Relaxed structures: Fm-3m PbSe(100) on Fm-3m NaF(100)

1 cell of PbSe(100) on 2 of NaF(100), with [01-1] along [001]; the film is strained by +4.6% and +4.6% in the plane and −1.3% along its normal. The learned potential PET-MAD placed the film on the substrate, for up to three pairs of terminations. DFT then relaxed up to 6 Å on each side of the interface, with the rest of the substrate held and the rest of the film rigid, and the same atoms of each slab alone.

The interface (16 F, 16 Na, 8 Pb and 8 Se atoms), relaxed in r2SCAN+rVV10:
48
Lattice="3.2144 3.2144 0 -3.2144 3.2144 0 0 0 53.76" pbc="T T F"
F -3.212 3.213 6.723
F 0.002 3.213 6.723
Na -1.607 4.819 6.76
Na 1.608 4.819 6.76
F -1.6 1.611 9.04
Na -3.209 3.217 9.034
Na 0.006 3.217 9.034
F -1.6 4.825 9.04
F 0 0 11.328
Na -1.607 1.607 11.328
Na 1.607 1.607 11.328
F 0 3.214 11.328
Na 0 0 13.601
F -1.607 1.607 13.601
F 1.607 1.607 13.601
Na 0 3.214 13.601
F 0 0 15.874
Na -1.607 1.607 15.874
Na 1.607 1.607 15.874
F 0 3.214 15.874
F -1.602 1.605 18.172
F 1.608 1.61 18.154
Na -3.21 3.212 18.162
Na 0 3.217 18.167
Na 1.61 1.615 20.428
F -3.197 3.208 20.45
Na -1.588 1.598 20.476
F 0.001 3.224 20.464
F 1.587 1.643 22.644
Na -3.177 3.191 22.728
Na -0.013 3.243 22.783
F -1.573 1.588 22.878
Pb -1.12 1.137 25.793
Se -0.827 4.06 25.779
Se -0.887 0.907 28.676
Pb -1.02 4.25 28.685
Pb -0.941 0.961 31.82
Se -0.941 4.176 31.82
Se -0.941 0.961 34.852
Pb -0.941 4.176 34.852
Pb -0.941 0.961 37.885
Se -0.941 4.176 37.885
Se -0.941 0.961 40.917
Pb -0.941 4.176 40.917
Pb -0.929 0.954 44.158
Se -0.95 4.067 44.158
Se 2.274 3.985 47.014
Pb -0.944 4.314 46.984

The strained slab of Fm-3m PbSe(100) alone (8 Pb and 8 Se atoms), relaxed in r2SCAN+rVV10:
16
Lattice="3.2144 3.2144 0 -3.2144 3.2144 0 0 0 34.56" pbc="T T F"
Pb -1.092 1.103 6.71
Se -0.836 4.065 6.667
Se -0.881 0.895 9.544
Pb -1.017 4.242 9.535
Pb -0.996 1.006 12.732
Se -0.996 4.22 12.732
Se -0.996 1.006 15.765
Pb -0.996 4.22 15.765
Pb -0.996 1.006 18.798
Se -0.996 4.22 18.798
Se -0.996 1.006 21.83
Pb -0.996 4.22 21.83
Pb -0.983 0.998 25.071
Se -1.005 4.111 25.07
Se 2.22 4.03 27.926
Pb -0.999 4.358 27.897
